Relaxed structures from a DFT study of an O vacancy near the interface of amorphous Al2O3 on β-Ga2O3(-201)

They can include metastable forms and reference structures, such as a clean host or a free molecule. Learned potentials proposed many of the starting structures, and made any amorphous part.

A periodic cell (Al48Ga60O161, charge +2), relaxed in HSE06:
269
Lattice="10.5862 0 0 0.3246 10.5813 0 0 0 25.3893" pbc="T T T"
Al 0.572 9.935 0.045
Ga 3.704 6.652 0.188
Ga 6.095 8.496 0.346
Ga 9.955 2.297 0.352
Ga 1.744 4.261 0.391
Ga 8.084 0.076 0.584
O 3.446 4.839 0.76
O 5.52 6.817 0.789
O 4.948 9.903 0.933
O 1.074 2.682 1.041
O 6.189 3.723 1
O 0.423 5.513 1.049
O 7.73 9.018 1.065
O 9.774 0.471 1.225
O 3.94 1.861 1.176
O 8.397 6.109 1.214
O 6.785 1.267 1.305
O 2.673 7.668 1.303
O 1.992 10.409 1.298
O 10.572 8.488 1.354
O 8.924 3.367 1.481
Ga 4.42 3.739 2.03
Ga 6.556 5.895 2.137
Ga 2.12 1.598 2.229
Ga 1.098 7.129 2.242
Ga 8.793 7.988 2.274
Ga 3.192 9.216 2.292
Ga 5.18 0.78 2.432
Ga 7.337 2.859 2.432
Ga 9.449 4.909 2.517
Ga 0.336 10.077 2.681
O 2.846 3.184 3.113
O 5.006 5.268 3.08
O 7.175 7.379 3.188
O 3.422 0.332 3.252
O 5.568 2.492 3.303
O 7.669 4.625 3.326
O 9.952 6.687 3.279
O 2.153 5.979 3.396
O 4.385 8.131 3.374
O 1.57 8.815 3.437
O 0.711 1.064 3.478
O 9.318 9.453 3.462
O 6.529 10.208 3.496
O 8.394 1.736 3.584
O 10.61 3.892 3.571
Ga 3.851 6.451 3.963
Ga 1.746 4.314 4.077
Ga 6.036 8.527 4.083
Ga 7.846 0.096 4.189
Ga 10.071 2.239 4.161
Ga 3.25 0.504 5.153
Ga 5.423 2.629 5.186
Ga 7.587 4.745 5.216
Ga 9.798 6.854 5.181
Ga 1.435 8.931 5.308
O 4.956 0.931 5.676
O 7.125 3.05 5.715
O 9.306 5.162 5.685
O 0.911 7.239 5.711
O 3.143 9.401 5.706
O 3.723 6.58 5.844
O 2.109 1.692 5.946
O 4.267 3.823 5.92
O 1.551 4.46 5.924
O 6.447 5.952 5.935
O 5.904 8.695 5.924
O 7.725 0.239 6.01
O 9.916 2.362 5.995
O 8.646 8.039 5.955
O 10.833 10.146 5.982
Ga 4.89 5.365 6.949
Ga 0.542 1.121 6.998
Ga 8.139 2.013 7.025
Ga 2.721 3.232 6.976
Ga 10.323 4.116 6.989
Ga 1.939 6.205 6.961
Ga 7.091 7.473 6.987
Ga 4.139 8.342 6.962
Ga 9.266 9.576 7.014
Ga 6.29 10.478 7
O 2.547 7.78 7.917
O 9.346 0.763 8.006
O 6.569 1.446 7.991
O 0.952 2.884 7.987
O 8.754 3.566 7.991
O 3.141 5.011 7.981
O 0.369 5.65 7.97
O 5.306 7.11 7.978
O 7.488 9.217 8
O 4.738 9.894 7.967
O 1.584 0.038 8.199
O 3.762 2.171 8.191
O 5.932 4.3 8.194
O 8.126 6.396 8.206
O 10.313 8.494 8.208
Ga 3.265 0.499 8.775
Ga 5.429 2.639 8.8
Ga 7.605 4.745 8.814
Ga 9.811 6.829 8.804
Ga 1.413 8.947 8.784
Ga 9.209 0.898 9.871
Ga 0.803 3.032 9.857
Ga 2.996 5.138 9.863
Ga 5.186 7.239 9.855
Ga 7.361 9.35 9.872
O 0.324 1.343 10.391
O 2.506 3.454 10.387
O 4.69 5.569 10.42
O 6.878 7.667 10.416
O 9.056 9.792 10.404
O 3.132 0.628 10.624
O 8.045 2.099 10.629
O 10.223 4.227 10.621
O 4.016 8.428 10.613
O 1.27 9.08 10.63
O 6.195 10.559 10.611
O 5.304 2.759 10.654
O 7.482 4.88 10.671
O 1.837 6.329 10.651
O 9.68 6.978 10.658
Ga 1.356 0.274 11.63
Ga 6.484 1.518 11.647
Ga 4.645 9.976 11.625
Ga 3.534 2.403 11.666
Ga 8.67 3.647 11.654
Ga 5.701 4.52 11.714
Ga 0.262 5.757 11.679
Ga 7.893 6.62 11.719
Ga 2.461 7.864 11.658
Ga 10.088 8.728 11.667
O 1.98 1.809 12.63
O 10.7 10.288 12.618
O 4.725 1.166 12.715
O 6.923 3.288 12.733
O 4.121 3.957 12.654
O 6.318 6.063 12.702
O 8.522 8.173 12.658
O 2.874 9.606 12.662
O 7.514 0.44 12.839
O 9.707 2.575 12.83
O 1.293 4.675 12.844
O 9.113 5.41 12.77
O 0.678 7.534 12.776
O 5.677 8.911 12.839
O 3.459 6.841 12.944
Ga 9.211 0.898 13.345
Ga 0.813 3 13.382
Ga 2.959 5.147 13.448
Ga 7.362 9.348 13.416
Ga 5.154 7.27 13.459
Al 2.768 9.73 14.428
Al 4.645 1.208 14.517
Al 6.865 3.371 14.528
Al 9.118 5.493 14.594
Al 0.528 7.65 14.585
O 6.271 1.755 15.004
O 4.42 10.153 14.954
O 1.266 0.237 15.141
O 8.516 3.876 15.078
O 10.75 5.985 15.11
O 9.051 0.983 15.182
O 0.711 2.906 15.208
O 5.644 4.512 15.219
O 2.129 8.239 15.15
O 2.853 5.043 15.253
O 7.992 6.673 15.325
O 5.325 7.373 15.309
O 7.243 9.489 15.261
O 3.504 2.306 15.368
O 9.952 8.76 15.399
Al 6.408 6.056 15.897
Al 1.825 1.71 15.986
Al 7.288 0.677 16.102
Al 4.024 3.901 16.101
Al 9.619 2.738 16.203
Al 5.541 9.051 16.158
Al 10.466 10.362 16.159
Al 1.332 5.184 16.433
Al 8.422 8.303 16.419
Al 2.288 8.32 16.946
O 5.606 0.124 17.071
O 0.067 1.379 17.113
O 7.948 2.269 17.082
O 10.464 4.184 17.168
O 8.683 10.224 17.247
O 3.905 9.031 17.267
O 2.627 4.239 17.432
O 6.865 5.286 17.406
O 1.453 6.805 17.353
O 6.718 8.108 17.358
O 2.559 1.035 17.532
O 0.988 9.461 17.453
O 5.049 3.555 17.706
O 9.251 7.222 17.728
Al 4.037 0.127 17.874
Al 6.948 3.458 18.077
Al 1.034 0.434 18.258
Al 8.126 5.999 18.378
Al 3.783 4.266 18.713
Al 0.268 7.458 18.683
Al 7.752 0.591 18.788
Al 10.17 4.152 18.887
O 8.425 4.311 18.968
O 6.585 1.966 19.147
Al 6.589 8.346 19.112
O 4.273 0.521 19.631
O 4.097 5.726 19.642
O 10.653 5.777 19.567
O 2.018 7.982 19.616
O 7.481 9.705 19.741
O 7.398 6.856 19.759
O 4.902 8.474 19.774
O 1.071 0.22 19.936
O 9.049 0.738 19.932
O 0.389 2.92 19.863
O 10.218 8.616 19.936
O 3.455 3.065 19.983
Al 5.089 2.141 20.071
Al 3.54 7.33 20.101
Al 1.886 3.101 20.774
O 5.86 4.016 20.753
Al 1.147 9.163 20.81
Al 4.344 9.837 20.818
Al 10.459 1.323 20.884
Al 8.992 9.665 20.863
Al 5.011 5.524 21.27
Al 0.273 5.808 21.305
Al 7.949 6.563 21.419
O 1.637 4.666 21.663
O 2.827 9.45 21.724
O 5.343 1.74 21.811
O 4.088 7.019 21.779
O 1.554 1.84 21.905
O 9.157 5.255 21.873
O 10.525 10.273 21.927
O 0.835 7.294 22.022
O 8.572 8.111 21.963
O 6.386 6.376 22.19
O 9.478 2.231 22.274
O 5.375 9.602 22.261
Al 5.714 3.376 22.38
O 7.73 0.053 22.45
Al 6.074 0.412 22.712
O 4.336 4.476 22.707
Al 8.844 3.732 22.92
Al 5.449 7.811 22.858
Al 2.659 4.749 23.125
Al 9.263 0.664 23.25
O 7.076 3.474 23.484
Al 3.049 9.325 23.492
Al 1.722 1.713 23.614
Al 0.911 7.322 23.744
Al 8.604 8.389 23.696
O 6.843 8.302 24.038
O 2.979 0.452 24.059
O 2.14 3.372 24.11
O 2.143 6.073 24.211
O 4.2 8.092 24.196
O 5.675 1.199 24.324
O 9.782 7.056 24.27
O 1.506 8.893 24.259
O 0.272 1.026 24.359
O 9.68 4.15 24.426
O 9.46 9.748 24.464
O 8.364 1.621 24.758
Al 6.787 2.5 25.104
Al 4.235 0.729 25.257
Al 9.561 5.656 25.327

A periodic cell (Al48Ga60O161, charge +1, net moment 1 μB), relaxed in HSE06:
269
Lattice="10.5862 0 0 0.3246 10.5813 0 0 0 25.3893" pbc="T T T"
Al 0.463 9.92 0.019
Ga 5.974 8.629 0.146
Ga 3.648 6.658 0.208
Ga 9.894 2.199 0.338
Ga 7.821 0.147 0.4
Ga 1.662 4.236 0.425
O 3.346 4.858 0.812
O 5.429 6.918 0.764
O 7.595 9.082 1.021
O 0.956 2.676 1.08
O 0.375 5.511 1.07
O 4.763 9.923 1.09
O 9.592 0.453 1.169
O 3.915 1.903 1.185
O 8.627 3.351 1.207
O 6.144 4.033 1.182
O 8.384 6.12 1.151
O 6.666 1.449 1.268
O 2.599 7.693 1.289
O 10.483 8.493 1.314
O 1.854 10.431 1.314
Ga 6.416 5.883 2.03
Ga 4.321 3.786 2.073
Ga 2.048 1.598 2.233
Ga 8.68 8.039 2.19
Ga 3.186 9.264 2.196
Ga 1.028 7.189 2.25
Ga 5.072 0.816 2.447
Ga 7.23 2.891 2.536
Ga 9.35 4.988 2.462
Ga 10.831 10.106 2.627
O 2.737 3.212 3.115
O 4.911 5.318 3.132
O 7.097 7.363 3.125
O 3.317 0.397 3.283
O 7.672 4.619 3.349
O 9.876 6.727 3.259
O 5.479 2.526 3.35
O 2.057 6.024 3.418
O 4.283 8.18 3.409
O 1.483 8.84 3.41
O 9.243 9.456 3.441
O 0.611 1.078 3.473
O 10.489 3.906 3.485
O 6.455 10.247 3.495
O 8.334 1.76 3.576
Ga 1.625 4.352 4.044
Ga 3.76 6.498 3.973
Ga 5.977 8.532 4.023
Ga 7.786 0.103 4.163
Ga 10.003 2.262 4.163
Ga 9.753 6.884 5.145
Ga 3.193 0.52 5.16
Ga 5.371 2.646 5.225
Ga 7.563 4.766 5.218
Ga 1.378 8.958 5.262
O 4.899 0.947 5.699
O 7.082 3.071 5.724
O 9.276 5.195 5.694
O 0.855 7.275 5.722
O 3.074 9.425 5.728
O 4.219 3.843 5.947
O 1.483 4.475 5.906
O 6.412 5.958 5.945
O 3.663 6.603 5.865
O 5.864 8.703 5.895
O 7.686 0.259 5.994
O 2.06 1.712 5.96
O 9.873 2.391 5.995
O 8.607 8.056 5.951
O 10.79 10.168 5.985
Ga 4.095 8.355 6.949
Ga 0.503 1.135 6.996
Ga 8.102 2.029 7.023
Ga 2.671 3.254 6.975
Ga 10.286 4.145 6.989
Ga 4.849 5.385 6.952
Ga 1.896 6.235 6.956
Ga 7.051 7.489 6.966
Ga 9.23 9.59 6.997
Ga 6.253 10.483 6.983
O 2.516 7.79 7.938
O 9.312 0.784 8.006
O 6.532 1.458 7.987
O 0.915 2.906 7.992
O 8.719 3.585 7.992
O 3.094 5.026 7.982
O 0.338 5.67 7.98
O 5.274 7.127 7.974
O 7.456 9.234 7.992
O 4.706 9.899 7.964
O 1.546 0.06 8.211
O 3.723 2.188 8.198
O 5.894 4.317 8.203
O 8.089 6.42 8.207
O 10.274 8.52 8.214
Ga 3.237 0.51 8.768
Ga 5.396 2.651 8.797
Ga 7.571 4.766 8.81
Ga 9.776 6.851 8.799
Ga 1.38 8.963 8.78
Ga 9.203 0.906 9.871
Ga 0.796 3.04 9.861
Ga 2.984 5.149 9.861
Ga 5.178 7.249 9.851
Ga 7.355 9.358 9.863
O 0.317 1.351 10.397
O 2.5 3.463 10.394
O 4.68 5.578 10.42
O 6.87 7.677 10.413
O 9.048 9.801 10.407
O 3.13 0.633 10.624
O 8.045 2.108 10.635
O 10.222 4.234 10.631
O 4.013 8.434 10.62
O 1.264 9.086 10.634
O 6.195 10.567 10.615
O 5.3 2.767 10.655
O 7.478 4.889 10.672
O 1.834 6.335 10.665
O 9.675 6.985 10.66
Ga 1.358 0.279 11.632
Ga 6.486 1.526 11.648
Ga 4.646 9.981 11.625
Ga 3.537 2.41 11.667
Ga 8.671 3.655 11.658
Ga 5.701 4.53 11.713
Ga 0.263 5.762 11.687
Ga 7.894 6.63 11.717
Ga 2.461 7.869 11.665
Ga 10.089 8.735 11.671
O 1.985 1.813 12.628
O 10.704 10.294 12.619
O 4.737 1.175 12.717
O 6.932 3.3 12.737
O 4.126 3.963 12.656
O 6.321 6.073 12.696
O 8.523 8.181 12.655
O 2.881 9.612 12.667
O 7.523 0.449 12.841
O 9.716 2.582 12.835
O 9.121 5.415 12.776
O 0.687 7.538 12.784
O 5.684 8.913 12.836
O 1.301 4.678 12.853
O 3.466 6.844 12.952
Ga 9.22 0.905 13.351
Ga 0.824 3.002 13.391
Ga 7.366 9.356 13.414
Ga 2.967 5.151 13.458
Ga 5.162 7.275 13.468
Al 2.803 9.733 14.436
Al 4.677 1.212 14.521
Al 6.891 3.381 14.534
Al 9.149 5.489 14.602
Al 0.569 7.643 14.6
O 4.458 10.156 14.947
O 6.305 1.761 15.007
O 1.306 0.24 15.149
O 8.547 3.869 15.088
O 0.197 5.976 15.117
O 9.091 0.986 15.189
O 0.744 2.901 15.216
O 5.673 4.529 15.213
O 2.172 8.239 15.157
O 2.883 5.037 15.265
O 8.025 6.674 15.319
O 5.349 7.377 15.312
O 7.27 9.496 15.255
O 3.537 2.307 15.367
O 9.994 8.757 15.397
Al 6.443 6.07 15.915
Al 1.865 1.708 16.006
Al 7.319 0.668 16.108
Al 4.069 3.899 16.105
Al 9.656 2.724 16.211
Al 5.572 9.058 16.168
Al 10.504 10.354 16.172
Al 1.375 5.166 16.447
Al 8.468 8.3 16.423
Al 2.349 8.32 16.958
O 5.658 0.129 17.077
O 0.118 1.37 17.122
O 7.983 2.234 17.099
O 10.502 4.17 17.179
O 8.734 10.2 17.229
O 1.514 6.794 17.343
O 6.759 8.084 17.336
O 3.958 9.056 17.267
O 2.672 4.201 17.443
O 6.93 5.253 17.393
O 1.043 9.455 17.454
O 2.615 1.037 17.552
O 5.104 3.526 17.677
O 9.314 7.198 17.705
Al 4.106 0.151 17.923
Al 6.983 3.415 18.087
Al 1.087 0.423 18.274
Al 8.204 5.958 18.353
Al 3.831 4.143 18.729
Al 0.331 7.43 18.675
Al 7.797 0.573 18.794
Al 10.227 4.117 18.906
O 8.476 4.273 18.972
Al 6.64 8.293 19.101
O 6.627 1.946 19.199
O 10.722 5.751 19.55
O 2.112 7.92 19.622
O 4.376 0.475 19.69
O 4.188 5.586 19.678
O 7.475 6.817 19.717
O 4.937 8.365 19.724
O 7.55 9.658 19.693
O 1.165 0.185 19.947
O 9.139 0.701 19.885
O 0.469 2.89 19.865
O 10.305 8.592 19.914
O 3.518 2.977 20.029
Al 3.615 7.202 20.11
Al 5.218 2.099 20.296
Al 1.948 3.072 20.814
Al 1.228 9.115 20.824
Al 9.058 9.623 20.839
Al 4.405 9.729 20.79
Al 10.528 1.283 20.885
O 5.857 3.784 20.981
Al 5.038 5.349 21.344
Al 0.345 5.816 21.291
Al 7.996 6.509 21.379
O 1.692 4.659 21.677
O 9.247 5.244 21.825
O 4.103 6.89 21.803
O 2.905 9.428 21.752
O 1.586 1.826 21.948
O 8.643 8.045 21.909
O 10.599 10.249 21.908
O 0.908 7.314 21.994
O 5.418 1.576 22.054
O 6.423 6.272 22.096
O 5.517 9.385 22.109
O 9.505 2.216 22.236
O 8.141 10.55 22.322
Al 5.712 3.239 22.719
Al 6.165 0.123 22.756
O 4.344 4.43 22.826
Al 5.489 7.688 22.817
Al 8.938 3.75 22.887
Al 9.272 0.642 23.2
Al 2.671 4.749 23.177
Al 3.094 9.387 23.529
O 7.224 3.701 23.572
Al 8.628 8.321 23.645
Al 1.747 1.712 23.664
Al 0.971 7.363 23.719
O 6.91 8.04 23.984
O 3.055 0.508 24.097
O 2.085 3.392 24.153
O 2.192 6.127 24.21
O 9.855 7.059 24.229
O 4.271 8.167 24.188
O 1.529 8.936 24.258
O 0.261 1.012 24.355
O 9.787 4.181 24.383
O 9.424 9.727 24.398
O 5.879 0.059 24.505
O 8.305 1.633 24.645
Al 4.413 0.78 25.247
Al 7.088 2.955 25.299
Al 9.585 5.677 25.279

A periodic cell (Al48Ga60O161), relaxed in HSE06:
269
Lattice="10.5862 0 0 0.3246 10.5813 0 0 0 25.3893" pbc="T T T"
Al 0.476 9.951 0.032
Ga 5.931 8.703 0.14
Ga 3.672 6.645 0.227
Ga 7.865 0.148 0.435
Ga 9.871 2.265 0.354
Ga 1.69 4.23 0.459
O 5.453 6.908 0.734
O 3.382 4.836 0.81
O 7.614 9.081 0.998
O 3.934 1.907 1.15
O 0.995 2.653 1.063
O 6.207 3.992 1.129
O 0.404 5.512 1.068
O 9.609 0.472 1.176
O 8.396 6.135 1.165
O 4.796 9.798 1.238
O 6.672 1.417 1.258
O 2.602 7.664 1.3
O 10.489 8.491 1.319
O 1.853 10.412 1.32
O 8.837 3.382 1.44
Ga 6.449 5.883 2.001
Ga 4.352 3.738 2.081
Ga 2.065 1.57 2.219
Ga 8.681 8.027 2.174
Ga 3.223 9.237 2.183
Ga 5.07 0.73 2.319
Ga 1.034 7.176 2.26
Ga 7.268 2.89 2.466
Ga 9.375 4.942 2.486
Ga 10.843 10.091 2.632
O 2.756 3.192 3.12
O 4.936 5.298 3.105
O 7.101 7.369 3.121
O 3.31 0.401 3.275
O 5.496 2.509 3.303
O 9.892 6.707 3.264
O 7.656 4.635 3.353
O 2.075 6.004 3.434
O 1.482 8.818 3.418
O 9.243 9.45 3.438
O 0.613 1.068 3.477
O 4.267 8.154 3.469
O 6.446 10.257 3.515
O 8.317 1.76 3.6
O 10.524 3.917 3.572
Ga 3.784 6.46 3.972
Ga 5.973 8.537 4.003
Ga 10 2.255 4.146
Ga 1.663 4.329 4.064
Ga 7.781 0.098 4.155
Ga 3.203 0.514 5.136
Ga 9.764 6.866 5.139
Ga 5.382 2.629 5.164
Ga 7.56 4.753 5.205
Ga 1.392 8.94 5.26
O 4.896 0.95 5.713
O 7.072 3.067 5.74
O 9.267 5.191 5.72
O 0.86 7.263 5.74
O 3.076 9.429 5.747
O 4.236 3.82 5.941
O 1.505 4.465 5.931
O 3.672 6.578 5.876
O 5.871 8.695 5.897
O 7.692 0.245 5.998
O 2.071 1.697 5.968
O 9.876 2.375 5.996
O 6.418 5.944 5.957
O 8.62 8.038 5.959
O 10.802 10.148 5.995
Ga 4.858 5.365 6.947
Ga 4.107 8.343 6.938
Ga 0.509 1.123 6.985
Ga 8.106 2.017 7.01
Ga 2.688 3.236 6.971
Ga 10.293 4.128 6.984
Ga 1.909 6.217 6.958
Ga 7.057 7.479 6.959
Ga 9.236 9.578 6.991
Ga 6.257 10.473 6.97
O 2.528 7.776 7.946
O 9.317 0.771 8.006
O 6.546 1.437 7.999
O 0.92 2.891 7.995
O 8.728 3.566 8.003
O 3.109 5.01 7.991
O 0.348 5.651 7.993
O 5.281 7.117 7.978
O 7.462 9.222 7.992
O 4.718 9.885 7.974
O 1.546 0.055 8.223
O 3.726 2.181 8.214
O 5.896 4.309 8.218
O 8.089 6.414 8.22
O 10.276 8.512 8.226
Ga 3.243 0.496 8.762
Ga 5.407 2.635 8.79
Ga 7.58 4.753 8.804
Ga 9.783 6.838 8.793
Ga 1.387 8.951 8.773
Ga 5.179 7.243 9.844
Ga 9.202 0.9 9.862
Ga 0.796 3.032 9.854
Ga 2.988 5.139 9.861
Ga 7.354 9.352 9.855
O 0.311 1.348 10.407
O 2.495 3.459 10.405
O 4.679 5.577 10.432
O 6.867 7.676 10.423
O 9.043 9.799 10.415
O 3.13 0.625 10.625
O 8.047 2.098 10.642
O 10.225 4.224 10.639
O 4.016 8.424 10.628
O 1.265 9.078 10.634
O 6.196 10.557 10.621
O 5.302 2.759 10.655
O 7.48 4.882 10.673
O 1.838 6.325 10.673
O 9.676 6.978 10.661
Ga 1.357 0.272 11.627
Ga 6.485 1.518 11.647
Ga 4.646 9.974 11.625
Ga 3.537 2.402 11.664
Ga 8.671 3.647 11.658
Ga 5.703 4.522 11.71
Ga 0.263 5.755 11.686
Ga 7.895 6.624 11.712
Ga 2.461 7.863 11.665
Ga 10.089 8.728 11.666
O 1.985 1.805 12.633
O 10.704 10.286 12.623
O 4.734 1.17 12.718
O 6.932 3.295 12.74
O 4.127 3.955 12.659
O 6.323 6.065 12.701
O 8.525 8.173 12.659
O 2.878 9.605 12.669
O 7.52 0.444 12.847
O 9.713 2.577 12.841
O 9.121 5.413 12.777
O 0.685 7.535 12.788
O 5.682 8.909 12.843
O 1.298 4.674 12.861
O 3.465 6.84 12.959
Ga 9.219 0.897 13.351
Ga 0.822 2.995 13.392
Ga 7.367 9.349 13.417
Ga 2.967 5.144 13.458
Ga 5.163 7.268 13.466
Al 2.794 9.731 14.437
Al 4.669 1.21 14.522
Al 6.889 3.378 14.536
Al 9.144 5.492 14.6
Al 0.56 7.646 14.601
O 4.449 10.154 14.944
O 6.297 1.759 15.005
O 1.297 0.239 15.149
O 8.545 3.874 15.083
O 0.191 5.979 15.121
O 9.084 0.981 15.189
O 0.737 2.901 15.219
O 5.67 4.526 15.217
O 2.161 8.239 15.161
O 2.878 5.038 15.266
O 8.02 6.673 15.323
O 5.347 7.373 15.313
O 7.266 9.491 15.259
O 3.529 2.306 15.368
O 9.986 8.757 15.405
Al 6.439 6.067 15.917
Al 1.855 1.707 16.009
Al 7.31 0.673 16.114
Al 4.061 3.897 16.11
Al 9.648 2.731 16.214
Al 5.567 9.055 16.167
Al 10.497 10.357 16.177
Al 8.458 8.3 16.432
Al 1.368 5.168 16.452
Al 2.336 8.32 16.963
O 5.642 0.128 17.064
O 0.108 1.373 17.124
O 7.974 2.255 17.077
O 10.493 4.176 17.184
O 8.72 10.208 17.238
O 6.751 8.088 17.346
O 3.947 9.051 17.257
O 2.665 4.202 17.441
O 6.919 5.259 17.4
O 1.503 6.796 17.353
O 2.601 1.032 17.549
O 1.034 9.46 17.459
O 5.095 3.525 17.678
O 9.303 7.202 17.715
Al 4.091 0.141 17.913
Al 6.974 3.412 18.087
Al 1.074 0.429 18.287
Al 8.192 5.962 18.367
Al 3.819 4.135 18.736
Al 0.324 7.434 18.695
Al 7.788 0.552 18.815
Al 10.212 4.126 18.913
O 8.46 4.273 18.974
Al 6.624 8.287 19.116
O 6.618 1.929 19.179
O 10.696 5.762 19.564
O 2.104 7.919 19.639
O 4.361 0.457 19.666
O 4.175 5.575 19.682
O 7.467 6.817 19.733
O 4.916 8.353 19.713
O 7.544 9.646 19.707
O 9.132 0.699 19.894
O 0.45 2.895 19.857
O 10.301 8.596 19.93
O 1.157 0.187 19.958
O 3.479 2.957 20.01
Al 3.606 7.189 20.128
Al 5.199 2.076 20.279
Al 1.922 3.092 20.814
Al 4.399 9.724 20.792
Al 10.516 1.29 20.901
Al 1.227 9.118 20.855
Al 9.055 9.62 20.867
O 5.798 3.734 20.981
Al 0.316 5.841 21.312
Al 5.027 5.319 21.359
Al 7.979 6.514 21.405
O 1.664 4.682 21.67
O 9.229 5.25 21.844
O 4.089 6.872 21.813
O 2.913 9.45 21.778
O 1.54 1.853 21.945
O 8.644 8.044 21.932
O 10.591 10.256 21.919
O 5.382 1.495 22.002
O 0.901 7.337 22.012
O 6.405 6.257 22.101
O 5.538 9.337 22.069
O 9.479 2.221 22.241
O 8.137 10.555 22.332
Al 5.612 3.153 22.745
Al 6.154 0.069 22.753
O 4.294 4.413 22.802
Al 5.476 7.676 22.836
Al 8.883 3.744 22.904
Al 9.259 0.656 23.218
Al 2.643 4.786 23.172
O 7.167 3.681 23.491
Al 3.128 9.47 23.573
Al 1.702 1.755 23.665
Al 0.992 7.402 23.742
Al 8.626 8.315 23.68
O 6.904 8.046 23.985
O 3.064 0.624 24.063
O 2.044 3.435 24.145
O 2.211 6.162 24.214
O 9.873 7.06 24.247
O 4.272 8.201 24.189
O 1.546 8.985 24.264
O 0.228 1.043 24.356
O 9.725 4.162 24.413
O 9.428 9.74 24.404
O 5.784 0.014 24.491
O 8.261 1.672 24.683
Al 4.554 1.306 24.914
Al 6.764 2.83 25.113
Al 9.591 5.672 25.302
